Relaxed structures from a DFT study of a free-standing (01-12) film of 3 cation layers cut from α (corundum, R-3c) Al2O3; indexed on a 4.8 × 4.8 × 13.0 Å cell, bare

They can include metastable forms, forms that only their symmetry keeps from distorting, and reference structures, such as a clean host or a free molecule. Many lattices were held, and may come from another functional. Learned potentials proposed many of the starting structures, and made any amorphous part.

A film (6 Al and 9 O atoms), relaxed in r2SCAN+rVV10:
15
Lattice="4.7496 0 0 0 5.1177 0 0 0 18.7" pbc="T T F"
O 3.957 0.353 6.983
O 3.133 2.948 7.063
Al 4.581 1.995 7.428
Al 2.473 4.613 7.384
O 1.408 0.941 7.861
O 0.905 3.467 7.885
Al 0.004 4.854 8.624
Al 2.302 2.488 8.754
O 3.936 1.64 9.167
O 3.053 4.285 9.181
O 0.728 4.848 10.286
O 1.616 2.032 10.355
Al 2.388 0.29 10.508
Al 0.034 1.355 10.751
O 3.509 0.767 11.717
